Relaxed point defects in Rb3SmP2S8 (P21)

Each is one defect in a periodic cell, named by the atoms that it adds and removes. Nearby atoms may have rearranged, and its site needn't be the most stable one. Unless it was free, the lattice is the bulk crystal's, which may come from another functional.

One S vacancy (P8Rb12S31Sm4, charge +2), loosely relaxed in r2SCAN+rVV10:
55
Lattice="9.62 -6.7572 0.1078 -9.62 -6.7572 -0.1078 0.0047 -6.7572 -11.3763" pbc="T T T"
S -4.141 -13.082 -10.897
S -7.404 -13.54 -10.792
S 5.51 -13.013 -10.764
Rb 1.175 -16.945 -10.667
S 2.258 -13.524 -10.636
Rb 1.184 -10.179 -10.497
Sm 5.627 -10.252 -9.838
Sm -3.765 -10.271 -9.705
P -5.729 -13.393 -9.647
P 3.935 -13.394 -9.488
S -1.501 -11.834 -8.998
S -1.537 -8.514 -9.043
S -1.597 -15.246 -8.76
S 8.07 -11.85 -8.584
S 4.113 -15.062 -8.356
S -5.855 -11.768 -8.423
S 4.096 -8.348 -8.421
S 3.87 -11.74 -8.276
P -1.272 -10.148 -7.821
P 7.758 -10.153 -7.653
Rb 1.021 -13.423 -7.439
Rb 1.041 -6.961 -7.447
S 0.531 -10.154 -6.949
S -2.934 -10.152 -6.641
Rb -3.44 -13.424 -6.298
Rb -3.399 -6.822 -6.258
S 6.685 -10.132 -6.051
Rb -6.161 -10.133 -5.017
Rb 3.244 -10.131 -4.888
S 2.975 -13.53 -4.768
S 3.008 -6.752 -4.748
S -0.481 -13.557 -4.531
S -0.436 -6.576 -4.549
Rb -0.91 -10.139 -3.995
Rb -0.812 -3.368 -3.754
P 1.297 -13.511 -3.608
P 1.326 -6.686 -3.598
S -3.756 -8.365 -3.107
S -3.939 -11.728 -2.965
S 5.819 -8.384 -3.002
S -4.044 -4.93 -2.989
S -8.081 -8.403 -2.506
S 1.534 -11.86 -2.402
S 1.454 -8.371 -2.416
S 1.651 -5.079 -2.358
P -3.844 -10.002 -1.915
P 5.732 -9.996 -1.762
Sm -5.845 -6.833 -1.808
Sm 3.789 -6.899 -1.675
Rb -1.303 -6.664 -1.139
Rb 8.319 -6.777 -1.008
S -2.193 -10.058 -0.686
S -5.51 -9.693 -0.738
S -2.216 -3.337 -0.709
S 4.161 -9.659 -0.488

One S vacancy (P8Rb12S31Sm4, charge -2), loosely relaxed in r2SCAN+rVV10:
55
Lattice="9.62 -6.7572 0.1078 -9.62 -6.7572 -0.1078 0.0047 -6.7572 -11.3763" pbc="T T T"
S 5.452 -12.675 -11.031
S -4.079 -13.068 -10.94
S 2.28 -13.475 -10.687
S -7.331 -13.304 -10.667
Rb 1.253 -16.814 -10.375
Rb 1.344 -10.137 -10.321
P 4.073 -13.372 -9.555
Sm -3.903 -10.465 -9.552
Sm 5.801 -10.214 -9.614
P -5.591 -13.208 -9.468
S -1.382 -11.948 -8.96
S -1.6 -8.632 -8.956
S -1.564 -15.333 -8.908
S 8.052 -11.879 -8.908
S 3.801 -11.64 -8.355
S 4.1 -8.306 -8.404
S -5.959 -9.547 -8.294
P -1.335 -17.027 -7.756
P -1.242 -10.282 -7.778
Rb 1.146 -13.73 -7.498
Rb 0.935 -6.831 -7.507
S 0.467 -17.041 -6.899
S 0.574 -10.167 -6.921
Rb -3.67 -7.051 -6.745
S -2.865 -10.397 -6.557
Rb -3.269 -13.689 -6.403
S 6.652 -10.325 -6.435
Rb 3.404 -10.068 -5.052
Rb -6.333 -10.07 -5.024
S 2.932 -6.706 -4.848
S 2.956 -13.413 -4.727
S -0.486 -13.428 -4.498
S -0.528 -6.687 -4.497
Rb -0.939 -10.085 -3.95
Rb -0.964 -3.356 -3.923
P 1.287 -13.432 -3.564
P 1.284 -6.703 -3.641
S -3.854 -8.238 -3.144
S -4.095 -11.549 -3.02
S 5.839 -8.274 -2.975
S -4.103 -4.818 -2.946
S 1.51 -8.38 -2.469
S -8.134 -8.347 -2.493
S 1.545 -5.061 -2.426
S 1.505 -11.8 -2.334
P -3.905 -9.852 -1.907
P 5.76 -9.892 -1.714
Sm 3.77 -6.791 -1.678
Sm -5.86 -6.746 -1.685
Rb -1.202 -6.648 -0.979
S -2.208 -9.938 -0.777
Rb 8.362 -6.696 -0.834
S -2.178 -3.273 -0.703
S -5.468 -9.485 -0.625
S 4.23 -9.513 -0.411

One S vacancy (P8Rb12S31Sm4, charge +1, atomic moments summing to 0.6 μB), relaxed in r2SCAN+rVV10:
55
Lattice="9.62 -6.7572 0.1078 -9.62 -6.7572 -0.1078 0.0047 -6.7572 -11.3763" pbc="T T T"
S -4.168 -13.011 -10.898
S -7.419 -13.531 -10.778
S 5.49 -13.038 -10.752
Rb 1.147 -16.929 -10.661
S 2.227 -13.508 -10.651
Rb 1.233 -10.161 -10.448
Sm -3.779 -10.25 -9.706
P -5.739 -13.372 -9.635
Sm 5.844 -10.278 -9.586
P 3.904 -13.385 -9.496
S -1.508 -11.812 -8.991
S -1.555 -8.497 -9.023
S -1.506 -15.227 -8.917
S 8.199 -11.825 -8.724
S 4.061 -15.071 -8.373
S -5.87 -11.736 -8.421
S 4.111 -8.301 -8.402
S 3.825 -11.75 -8.276
P -1.286 -10.135 -7.813
P -1.47 -16.869 -7.722
Rb 0.982 -13.453 -7.45
Rb 1.009 -6.92 -7.447
S 0.515 -10.14 -6.933
S -2.945 -10.147 -6.624
Rb -3.383 -13.458 -6.383
S 6.508 -10.132 -6.443
Rb -3.36 -6.791 -6.365
Rb -6.143 -10.142 -4.995
Rb 3.28 -10.135 -4.912
S 2.967 -13.553 -4.768
S 2.981 -6.745 -4.754
S -0.489 -13.55 -4.516
S -0.471 -6.636 -4.524
Rb -0.933 -10.155 -3.968
Rb -0.944 -3.379 -3.929
P 1.297 -13.54 -3.6
P 1.306 -6.7 -3.593
S -3.766 -8.384 -3.052
S 5.781 -8.387 -3.004
S -4.087 -4.94 -2.978
S -3.98 -11.715 -2.912
S -8.114 -8.452 -2.518
S 1.537 -11.894 -2.392
S 1.463 -8.391 -2.423
S 1.589 -5.083 -2.36
P -3.853 -10.004 -1.82
P 5.708 -10 -1.762
Sm -5.855 -6.889 -1.778
Sm 3.773 -6.874 -1.661
Rb -1.295 -6.698 -1.063
Rb 8.323 -6.785 -0.961
S -2.171 -10.09 -0.655
S -2.227 -3.345 -0.727
S -5.433 -9.668 -0.56
S 4.147 -9.64 -0.483

One Rb vacancy (P8Rb11S32Sm4, charge -1), relaxed in r2SCAN+rVV10:
55
Lattice="9.62 -6.7572 0.1078 -9.62 -6.7572 -0.1078 0.0047 -6.7572 -11.3763" pbc="T T T"
S -4.141 -13.048 -10.907
S 5.475 -13.038 -10.812
S -7.381 -13.488 -10.747
S 2.239 -13.497 -10.64
Rb 1.303 -10.135 -10.37
Sm -3.782 -10.264 -9.718
P -5.698 -13.393 -9.612
Sm 5.882 -10.256 -9.602
P 3.924 -13.381 -9.511
S -1.562 -15.244 -9.018
S -1.469 -11.795 -8.99
S -1.546 -8.488 -9.041
S 8.126 -11.803 -8.872
S 4.145 -15.047 -8.375
S 4.09 -8.339 -8.4
S -5.72 -11.802 -8.346
S 3.851 -11.754 -8.284
P -1.264 -16.879 -7.813
P -1.266 -10.112 -7.818
Rb 0.958 -13.591 -7.485
Rb 0.955 -6.695 -7.472
S 0.504 -16.86 -6.886
S 0.536 -10.081 -6.943
S -2.92 -10.137 -6.625
S 6.679 -10.144 -6.519
Rb -3.304 -13.525 -6.447
Rb -3.297 -6.732 -6.432
Rb -6.308 -10.131 -5.075
Rb 3.329 -10.129 -4.961
S 2.93 -13.53 -4.794
S 2.926 -6.759 -4.783
S -0.524 -13.476 -4.473
S -0.529 -6.718 -4.463
Rb -0.942 -10.146 -3.95
Rb -0.981 -3.391 -3.93
P 1.28 -13.498 -3.596
P 1.274 -6.751 -3.587
S -3.849 -8.382 -3.11
S -4.115 -11.694 -2.992
S 5.766 -8.382 -2.977
S -4.096 -4.937 -2.982
S -8.14 -8.429 -2.527
S 1.553 -11.88 -2.377
S 1.477 -8.427 -2.419
S 1.542 -5.12 -2.36
P -3.912 -10.005 -1.876
Sm -5.871 -6.866 -1.766
P 5.675 -10.004 -1.741
Sm 3.736 -6.899 -1.657
Rb -1.168 -6.846 -0.868
S -2.221 -10.127 -0.756
Rb 8.451 -6.694 -0.777
S -2.242 -3.356 -0.727
S -5.464 -9.65 -0.584
S 4.103 -9.694 -0.471

One Sm vacancy (P8Rb12S32Sm3, charge -3), relaxed in r2SCAN+rVV10:
55
Lattice="9.62 -6.7572 0.1078 -9.62 -6.7572 -0.1078 0.0047 -6.7572 -11.3763" pbc="T T T"
S -4.169 -12.992 -10.777
S 5.544 -13.139 -10.743
Rb 1.267 -16.996 -10.56
S -7.487 -13.469 -10.621
S 2.267 -13.49 -10.631
Rb 1.29 -9.975 -10.535
Sm -3.78 -10.35 -9.697
P -5.776 -13.364 -9.606
Sm 5.869 -10.265 -9.644
P 3.957 -13.421 -9.487
S -1.532 -15.264 -9.047
S -1.381 -11.755 -9.042
S -1.551 -8.454 -9.037
S 8.14 -11.823 -8.861
S 4.078 -15.113 -8.374
S 4.101 -8.342 -8.394
S -5.792 -11.765 -8.282
S 3.881 -11.788 -8.272
P -1.224 -10.082 -7.854
P -1.259 -16.891 -7.819
Rb 0.921 -13.519 -7.492
Rb 0.966 -6.738 -7.405
S 0.551 -16.854 -6.965
S 0.571 -10.049 -6.96
S -2.882 -10.161 -6.664
Rb -3.296 -13.516 -6.46
S 6.723 -10.143 -6.5
Rb -3.463 -6.761 -6.249
S 2.831 -13.503 -4.956
Rb 3.267 -10.21 -4.766
Rb -6.341 -10.034 -4.833
S 2.921 -6.761 -4.704
S -0.522 -13.489 -4.533
S -0.515 -6.696 -4.454
Rb -0.958 -10.178 -3.988
Rb -0.944 -3.324 -3.958
P 1.321 -13.491 -3.578
P 1.263 -6.731 -3.52
S -3.819 -8.473 -3.103
S -3.97 -11.796 -2.992
S 5.795 -8.348 -2.991
S -4.013 -4.933 -2.972
S -8.201 -8.41 -2.546
S 1.429 -11.809 -2.445
S 1.442 -8.4 -2.344
S 1.518 -5.099 -2.315
P -3.868 -10.05 -1.899
P 5.757 -10.029 -1.805
Sm 3.81 -6.838 -1.638
Rb -1.552 -6.748 -1.174
Rb 8.355 -6.745 -1.044
S -2.175 -10.134 -0.725
S -2.197 -3.329 -0.715
S -5.426 -9.981 -0.593
S 4.212 -9.601 -0.487

One Sm vacancy (P8Rb12S32Sm3, charge -2, atomic moments summing to 0.6 μB), loosely relaxed in r2SCAN+rVV10:
55
Lattice="9.62 -6.7572 0.1078 -9.62 -6.7572 -0.1078 0.0047 -6.7572 -11.3763" pbc="T T T"
S -7.423 -13.33 -10.869
S -4.103 -12.924 -10.798
S 2.277 -13.429 -10.618
S 5.588 -13.26 -10.611
Rb 1.313 -9.903 -10.507
Rb 1.302 -16.83 -10.366
P -5.758 -13.298 -9.727
Sm -3.775 -10.263 -9.705
Sm 5.842 -10.328 -9.662
P 3.933 -13.432 -9.427
S -1.609 -15.239 -9.067
S -1.399 -11.709 -9.031
S -1.558 -8.422 -8.973
S 8.129 -11.783 -8.819
S 3.96 -8.332 -8.594
S -5.84 -11.742 -8.368
S 3.981 -15.135 -8.322
S 3.892 -11.791 -8.218
P -1.319 -16.829 -7.799
P -1.22 -10.071 -7.808
Rb 0.877 -13.456 -7.479
Rb 0.979 -6.702 -7.466
S 0.472 -16.758 -6.901
S 0.582 -10.03 -6.926
S -2.875 -10.157 -6.612
Rb -3.411 -13.505 -6.537
S 6.637 -10.096 -6.514
Rb -3.419 -6.758 -6.268
S 2.859 -13.524 -4.919
Rb -6.271 -10.105 -4.935
Rb 3.318 -10.179 -4.759
S 2.935 -6.771 -4.787
S -0.494 -6.743 -4.485
S -0.471 -13.368 -4.405
Rb -1.02 -3.402 -3.952
Rb -0.927 -10.058 -3.947
P 1.38 -13.608 -3.556
P 1.302 -6.762 -3.574
S -3.8 -11.877 -3.098
S -3.93 -8.505 -3.032
S 5.797 -8.343 -2.963
S -4.041 -4.929 -2.938
S -8.165 -8.533 -2.577
S 1.538 -5.122 -2.377
S 1.458 -11.966 -2.313
S 1.542 -8.387 -2.347
P -3.852 -10.169 -1.961
P 5.734 -10.015 -1.77
Sm 3.875 -6.696 -1.605
Rb -1.53 -6.752 -1.213
Rb 8.335 -6.803 -0.963
S -2.205 -10.158 -0.719
S -2.196 -3.323 -0.702
S 4.164 -3.666 -0.592
S 4.187 -9.586 -0.466

One P vacancy (P7Rb12S32Sm4, charge -5), loosely relaxed in r2SCAN+rVV10:
55
Lattice="9.62 -6.7572 0.1078 -9.62 -6.7572 -0.1078 0.0047 -6.7572 -11.3763" pbc="T T T"
S -7.99 -13.509 -10.932
S 5.489 -13.133 -10.929
S -4.016 -13.25 -10.762
S 2.237 -13.521 -10.74
Rb 1.435 -17.089 -10.132
Rb 1.358 -9.945 -10.122
P 3.963 -13.453 -9.595
Sm -3.98 -10.72 -9.621
Sm 5.628 -9.801 -9.465
S -1.564 -15.229 -8.864
S -1.465 -11.8 -8.868
S -1.642 -8.53 -8.919
S 7.965 -11.743 -8.814
S 4.046 -15.189 -8.535
S 3.856 -11.774 -8.431
S -5.825 -11.513 -8.054
S 3.851 -8.687 -8.035
P -1.324 -16.912 -7.694
P -1.307 -10.108 -7.693
Rb 0.941 -13.549 -7.596
Rb 1.236 -6.759 -7.629
S 0.534 -16.921 -6.913
S 0.527 -10.063 -6.849
Rb -3.587 -13.531 -6.675
Rb -3.382 -6.789 -6.531
S -2.857 -10.187 -6.391
S 6.781 -10.163 -6.242
S 2.961 -13.46 -5.219
Rb -6.156 -10.078 -5.205
Rb 3.466 -10.125 -5.114
S 2.954 -6.767 -4.699
S -0.401 -13.457 -4.547
S -0.485 -6.675 -4.539
Rb -0.913 -10.174 -3.876
Rb -0.815 -3.298 -3.898
P 1.502 -13.472 -3.811
P 1.269 -6.722 -3.573
S -3.947 -8.327 -3.074
S -4.084 -11.665 -2.977
S 5.813 -8.387 -3.038
S -4.026 -4.975 -2.984
S -7.882 -8.397 -2.79
S 1.765 -11.823 -2.626
S 1.409 -8.403 -2.393
S 1.538 -5.097 -2.352
P -3.938 -9.943 -1.866
P 5.8 -10.039 -1.805
Sm 3.777 -6.926 -1.702
Sm -5.991 -6.797 -1.158
Rb -1.406 -6.665 -1.134
Rb 8.513 -6.698 -0.956
S -2.148 -3.268 -0.774
S -2.262 -10.025 -0.72
S 4.18 -9.763 -0.565
S -5.548 -9.738 -0.597

One P vacancy (P7Rb12S32Sm4, charge -4, atomic moments summing to 0.6 μB), relaxed in r2SCAN+rVV10:
55
Lattice="9.62 -6.7572 0.1078 -9.62 -6.7572 -0.1078 0.0047 -6.7572 -11.3763" pbc="T T T"
S -8.051 -13.564 -10.928
S 5.475 -13.12 -10.845
S 2.227 -13.581 -10.71
S -4.208 -12.965 -10.651
Rb 1.396 -17.117 -10.247
Rb 1.361 -9.986 -10.123
Sm -3.812 -10.407 -9.714
P 3.923 -13.474 -9.55
Sm 5.667 -10.039 -9.423
S -1.534 -15.287 -8.928
S -1.446 -11.764 -8.911
S -1.597 -8.496 -8.888
S 8.055 -11.815 -8.794
S 4.058 -15.186 -8.464
S 3.79 -11.825 -8.363
S -5.699 -11.703 -8.413
S 3.926 -8.734 -8.102
P -1.262 -16.941 -7.726
P -1.289 -10.109 -7.687
Rb 0.9 -13.551 -7.581
Rb 1.253 -6.809 -7.626
S 0.595 -16.913 -6.93
S 0.519 -10.084 -6.812
Rb -3.507 -13.569 -6.745
Rb -3.354 -6.775 -6.455
S -2.881 -10.194 -6.425
S 6.827 -10.176 -6.291
Rb -6.128 -10.084 -5.28
S 2.958 -13.459 -5.229
Rb 3.464 -10.111 -5.107
S 2.937 -6.731 -4.687
S -0.411 -13.475 -4.551
S -0.508 -6.67 -4.5
Rb -0.942 -10.17 -3.857
Rb -0.815 -3.313 -3.904
P 1.495 -13.495 -3.829
P 1.25 -6.714 -3.546
S 5.809 -8.366 -3.065
S -4.1 -11.635 -2.958
S -3.954 -8.294 -3.015
S -4.051 -4.963 -2.934
S -7.869 -8.433 -2.827
S 1.747 -11.845 -2.63
S 1.42 -8.405 -2.391
S 1.513 -5.107 -2.302
P 5.772 -9.995 -1.815
P -3.953 -9.927 -1.829
Sm 3.776 -6.903 -1.691
Sm -6.09 -6.801 -1.168
Rb -1.49 -6.657 -1.01
Rb 8.482 -6.678 -1.001
S -2.157 -3.226 -0.786
S -2.275 -10.025 -0.683
S 4.173 -9.656 -0.566
S -5.53 -9.705 -0.529

One interstitial S atom (P8Rb12S33Sm4, charge -2), loosely relaxed in r2SCAN+rVV10:
57
Lattice="9.62 -6.7572 0.1078 -9.62 -6.7572 -0.1078 0.0047 -6.7572 -11.3763" pbc="T T T"
S 4.122 -11.736 -11.008
S -7.386 -13.45 -10.79
S 5.524 -14.346 -10.71
S -4.098 -13.065 -10.723
S 2.115 -13.886 -10.518
Rb 1.323 -10.187 -10.462
Rb 1.278 -16.998 -10.258
Sm -3.837 -10.169 -9.651
P 3.972 -13.481 -9.596
P -5.753 -13.366 -9.572
Sm 5.681 -10.116 -9.566
S -1.578 -15.225 -8.972
S -1.421 -11.824 -9
S -1.462 -8.544 -8.978
S 8.005 -11.787 -8.928
S -5.869 -11.759 -8.341
S 3.898 -8.324 -8.334
S 3.952 -15.24 -8.231
S 4.152 -12.067 -8.039
P -1.364 -16.898 -7.816
P -1.194 -10.19 -7.8
Rb 1.012 -13.562 -7.436
Rb 0.893 -6.769 -7.444
S 0.442 -16.937 -6.935
S 0.598 -10.163 -6.888
S -2.852 -10.234 -6.606
Rb -3.354 -13.525 -6.472
S 6.64 -10.154 -6.471
Rb -3.227 -6.88 -6.457
Rb -6.307 -9.971 -5.115
Rb 3.354 -10.054 -4.969
S 2.923 -6.661 -4.779
S 2.849 -13.348 -4.726
S -0.597 -13.411 -4.484
S -0.514 -6.615 -4.454
Rb -0.987 -10.033 -3.94
Rb -0.903 -3.27 -3.929
P 1.186 -13.387 -3.55
P 1.287 -6.654 -3.57
S -3.822 -8.205 -3.261
S -3.771 -4.968 -3.143
S 5.677 -8.416 -2.964
S -4.214 -11.495 -2.948
S -8.162 -8.257 -2.464
S 1.387 -11.734 -2.356
S 1.458 -8.351 -2.419
S 1.549 -5.036 -2.338
P -3.962 -9.736 -1.924
P 5.74 -10.107 -1.813
Sm -5.809 -6.495 -1.844
Sm 3.733 -6.847 -1.536
Rb 8.113 -6.527 -0.958
Rb -1.232 -6.663 -0.947
S 4.049 -10.313 -0.694
S -2.296 -9.907 -0.749
S -5.457 -9.052 -0.702
S -2.235 -3.306 -0.722

One interstitial S atom (P8Rb12S33Sm4, charge -1, atomic moments summing to 0.7 μB), loosely relaxed in r2SCAN+rVV10:
57
Lattice="9.62 -6.7572 0.1078 -9.62 -6.7572 -0.1078 0.0047 -6.7572 -11.3763" pbc="T T T"
S -7.432 -13.514 -10.776
S -4.142 -13.156 -10.777
S 5.443 -14.244 -10.5
S 2.175 -13.76 -10.487
Rb 1.21 -16.972 -10.347
Rb 1.493 -10.307 -10.327
Sm 5.814 -10.017 -9.687
P -5.784 -13.428 -9.592
Sm -3.817 -10.248 -9.628
P 3.841 -13.776 -9.292
S -1.53 -15.229 -8.992
S -1.446 -11.841 -9.03
S 8.001 -11.785 -8.953
S -1.439 -8.558 -9.028
S 3.91 -8.388 -8.367
S -5.848 -11.835 -8.339
S 4.017 -12.054 -8.208
S 3.82 -15.379 -8.047
P -1.352 -16.911 -7.822
P -1.204 -10.189 -7.836
Rb 0.89 -13.558 -7.368
Rb 0.892 -6.782 -7.423
S 0.445 -16.954 -6.936
S 0.588 -10.183 -6.922
S -2.871 -10.211 -6.656
S 6.634 -10.133 -6.506
Rb -3.246 -6.811 -6.479
Rb -3.382 -13.514 -6.443
Rb -6.447 -9.977 -4.967
Rb 3.319 -10.057 -4.912
S 2.807 -13.343 -4.728
S 2.927 -6.679 -4.721
S -0.643 -13.373 -4.439
S -0.505 -6.56 -4.414
Rb -0.961 -9.983 -4.001
Rb -0.934 -3.247 -3.918
P 1.154 -13.367 -3.537
P 1.286 -6.637 -3.518
S -3.903 -8.13 -3.302
S -4.089 -11.422 -3.188
S -3.844 -4.942 -3.079
S 5.701 -8.38 -2.926
S 1.425 -8.327 -2.356
S -8.214 -8.24 -2.443
S 1.395 -11.716 -2.342
S 1.59 -5.022 -2.273
P -3.905 -9.736 -2.054
P 5.718 -10.072 -1.766
Sm -5.872 -6.564 -1.821
Sm 3.752 -6.861 -1.569
Rb -1.287 -6.545 -1.009
S -2.214 -9.733 -0.887
Rb 8.061 -6.449 -0.942
S -5.473 -9.276 -0.783
S -2.268 -3.25 -0.669
S 4.042 -10.202 -0.615
S 4.942 -5.122 0.026

One interstitial S atom (P8Rb12S33Sm4, charge -3, atomic moments summing to 0.6 μB), loosely relaxed in r2SCAN+rVV10:
57
Lattice="9.62 -6.7572 0.1078 -9.62 -6.7572 -0.1078 0.0047 -6.7572 -11.3763" pbc="T T T"
S 4.206 -11.744 -11.012
S 5.48 -14.457 -10.818
S -7.383 -13.458 -10.807
S -4.084 -13.088 -10.709
S 2.061 -13.88 -10.564
Rb 1.405 -10.246 -10.357
Rb 1.292 -16.982 -10.258
Sm -3.872 -10.152 -9.65
P 3.957 -13.462 -9.592
P -5.755 -13.362 -9.579
Sm 5.635 -10.126 -9.477
S -1.569 -15.205 -8.966
S -1.431 -11.801 -8.979
S -1.485 -8.524 -8.989
S 8.002 -11.76 -8.885
S -5.894 -11.729 -8.381
S 3.86 -8.303 -8.321
S 3.985 -15.285 -8.131
S 4.026 -11.81 -7.916
P -1.339 -16.857 -7.79
P -1.212 -10.156 -7.792
Rb 0.867 -6.745 -7.48
Rb 1.063 -13.531 -7.444
S 0.485 -16.909 -6.945
S 0.584 -10.117 -6.887
S -2.852 -10.193 -6.581
Rb -3.362 -13.486 -6.492
Rb -3.314 -6.801 -6.492
S 6.705 -10.086 -6.408
Rb -6.275 -9.97 -5.119
Rb 3.382 -10.055 -5.027
S 2.91 -6.639 -4.898
S 2.83 -13.361 -4.686
S -0.612 -13.428 -4.484
S -0.509 -6.63 -4.469
Rb -0.982 -10.036 -3.932
Rb -0.884 -3.299 -3.922
P 1.322 -6.661 -3.634
P 1.159 -13.402 -3.522
S -3.794 -8.214 -3.241
S -3.799 -4.99 -3.21
S 5.663 -8.452 -2.976
S -4.196 -11.507 -2.948
S 1.515 -8.374 -2.511
S -8.196 -8.273 -2.439
S 1.573 -5.05 -2.386
S 1.347 -11.754 -2.325
P -3.948 -9.75 -1.907
Sm -5.807 -6.507 -1.86
P 5.736 -10.158 -1.84
Sm 3.751 -6.859 -1.51
Rb -1.148 -6.716 -0.9
Rb 8.081 -6.566 -0.932
S -2.226 -3.416 -0.767
S 4.046 -10.407 -0.716
S -2.294 -9.926 -0.725
S -5.459 -9.055 -0.707

One interstitial Rb atom (P8Rb13S32Sm4, charge +1), loosely relaxed in r2SCAN+rVV10:
57
Lattice="9.62 -6.7572 0.1078 -9.62 -6.7572 -0.1078 0.0047 -6.7572 -11.3763" pbc="T T T"
Rb -0.507 -13.987 -11.216
S -4.128 -13.105 -10.947
S 5.517 -13.049 -10.755
S -7.382 -13.542 -10.695
S 2.331 -13.401 -10.537
Rb 1.281 -10.114 -10.335
Rb 1.371 -17.068 -10.181
Sm -3.739 -10.309 -9.712
P -5.654 -13.449 -9.608
Sm 5.9 -10.3 -9.576
P 4.023 -13.395 -9.407
S -1.532 -8.56 -9.057
S -1.484 -11.869 -8.97
S -1.609 -15.327 -8.765
S 8.15 -11.867 -8.829
S 4.119 -15.13 -8.357
S -5.704 -11.839 -8.361
S 4.134 -8.383 -8.38
S 3.962 -11.813 -8.145
P -1.268 -10.175 -7.809
P -1.287 -17.023 -7.656
Rb 1.058 -6.849 -7.52
Rb 0.985 -13.576 -7.333
S 0.533 -10.167 -6.945
S 0.543 -16.982 -6.842
S -2.924 -10.197 -6.633
Rb -3.287 -6.864 -6.48
S 6.692 -10.315 -6.356
Rb -3.36 -13.565 -6.342
Rb 3.238 -10.026 -5.136
Rb -6.392 -10.156 -5.007
S -0.385 -6.881 -4.763
S 2.992 -6.71 -4.671
S 2.855 -13.494 -4.645
S -0.598 -13.491 -4.43
Rb -0.979 -10.207 -3.961
Rb -0.96 -3.271 -3.95
P 1.261 -6.822 -3.617
P 1.171 -13.509 -3.494
S -4.116 -8.495 -3.224
S 5.726 -8.319 -2.959
S -4.065 -11.742 -2.906
S 5.021 -11.509 -2.946
S -8.245 -8.467 -2.45
S 1.453 -8.487 -2.425
Rb -2.085 -6.297 -2.346
S 1.308 -5.223 -2.316
S 1.394 -11.915 -2.23
P -3.969 -10.01 -1.862
P 5.548 -9.942 -1.761
Sm -6.004 -6.926 -1.754
Sm 3.705 -6.842 -1.632
S -2.239 -9.952 -0.771
Rb 8.298 -6.796 -0.85
S -2.329 -3.456 -0.827
S -5.494 -9.719 -0.537
S 4.108 -9.536 -0.371

One interstitial Sm atom (P8Rb12S32Sm5, charge +3), loosely relaxed in r2SCAN+rVV10:
57
Lattice="9.62 -6.7572 0.1078 -9.62 -6.7572 -0.1078 0.0047 -6.7572 -11.3763" pbc="T T T"
S -7.434 -13.435 -10.767
S -4.113 -12.988 -10.844
S 5.493 -13.134 -10.747
Rb 1.315 -10.094 -10.655
Rb 1.213 -16.958 -10.639
S 2.233 -13.502 -10.515
Sm -3.76 -10.096 -9.77
P -5.779 -13.352 -9.661
Sm 5.865 -10.38 -9.698
S -1.281 -15.274 -9.48
P 3.95 -13.408 -9.423
S -1.134 -11.789 -9.417
S -1.567 -8.528 -8.909
S 8.077 -11.748 -8.692
S 4.23 -8.282 -8.444
S 4.122 -15.098 -8.297
Sm -2.984 -13.509 -8.276
S -5.616 -11.843 -8.299
S 3.931 -11.761 -8.211
P -1.093 -10.272 -7.974
P -1.155 -16.699 -7.935
Rb 1.113 -13.486 -7.396
Rb 0.946 -6.753 -7.403
S 0.605 -16.723 -7.055
S 0.635 -10.175 -7.034
S -2.798 -10.829 -6.928
S 6.788 -9.382 -6.752
Rb -3.404 -6.721 -6.273
Rb -3.686 -13.355 -5.185
Rb -6.469 -10.132 -4.963
Rb 3.247 -10.166 -4.816
S 2.937 -13.541 -4.687
S 2.844 -6.799 -4.726
S -0.531 -13.493 -4.542
S -0.569 -6.733 -4.493
Rb -0.963 -10.144 -4.041
Rb -0.979 -3.397 -4.011
P 1.226 -13.516 -3.57
P 1.193 -6.773 -3.538
S -3.853 -8.423 -3.163
S -4.061 -4.996 -2.978
S -4.378 -11.673 -2.866
S 5.704 -8.446 -2.853
S -8.216 -8.446 -2.502
S 1.375 -8.47 -2.372
S 1.466 -11.892 -2.345
S 1.448 -5.164 -2.297
P -3.947 -9.98 -1.866
Sm -5.905 -6.901 -1.869
P 5.686 -10.1 -1.705
Sm 3.623 -6.954 -1.559
Rb -1.386 -6.797 -1.217
Rb 8.286 -6.817 -0.961
S -2.219 -10.203 -0.831
S -2.223 -3.415 -0.726
S -5.423 -9.501 -0.532
S 4.098 -9.804 -0.442

One interstitial Sm atom (P8Rb12S32Sm5, charge +2, atomic moments summing to 0.6 μB), loosely relaxed in r2SCAN+rVV10:
57
Lattice="9.62 -6.7572 0.1078 -9.62 -6.7572 -0.1078 0.0047 -6.7572 -11.3763" pbc="T T T"
S -4.146 -12.991 -10.891
S -7.501 -13.459 -10.788
S 5.486 -13.098 -10.763
Rb 1.246 -16.98 -10.564
Rb 1.34 -10.082 -10.584
S 2.241 -13.503 -10.523
P -5.824 -13.331 -9.678
Sm 5.88 -10.342 -9.675
Sm -3.754 -10.178 -9.743
S -1.253 -15.284 -9.443
P 3.957 -13.402 -9.431
S -1.122 -11.777 -9.427
S -1.582 -8.498 -8.905
S 8.065 -11.793 -8.698
S 4.17 -8.26 -8.451
Sm -2.955 -13.486 -8.42
S 4.142 -15.093 -8.309
S -5.706 -11.823 -8.309
S 3.931 -11.755 -8.218
P -1.09 -10.245 -7.979
P -1.148 -16.75 -7.919
Rb 1.086 -13.503 -7.404
Rb 0.93 -6.759 -7.402
S 0.597 -16.787 -6.984
S 0.64 -10.14 -7.019
S -2.805 -10.821 -6.94
S 6.758 -9.439 -6.782
Rb -3.397 -6.704 -6.291
Rb -3.654 -13.392 -5.268
Rb -6.424 -10.131 -5.002
Rb 3.273 -10.154 -4.855
S 2.945 -13.533 -4.705
S 2.839 -6.798 -4.725
S -0.523 -13.49 -4.526
S -0.575 -6.733 -4.472
Rb -0.975 -10.151 -4.048
Rb -1 -3.388 -4.007
P 1.242 -13.513 -3.576
P 1.194 -6.77 -3.53
S -3.859 -8.409 -3.149
S -4.077 -4.993 -2.975
S -4.357 -11.666 -2.866
S 5.706 -8.45 -2.847
S -8.195 -8.449 -2.519
S 1.484 -11.883 -2.357
S 1.378 -8.466 -2.364
S 1.451 -5.158 -2.291
P -3.944 -9.973 -1.857
Sm -5.902 -6.894 -1.846
P 5.688 -10.102 -1.694
Sm 3.637 -6.949 -1.57
Rb -1.382 -6.793 -1.172
Rb 8.328 -6.822 -0.899
S -2.22 -10.189 -0.813
S -2.223 -3.414 -0.719
S -5.428 -9.514 -0.529
S 4.106 -9.79 -0.432
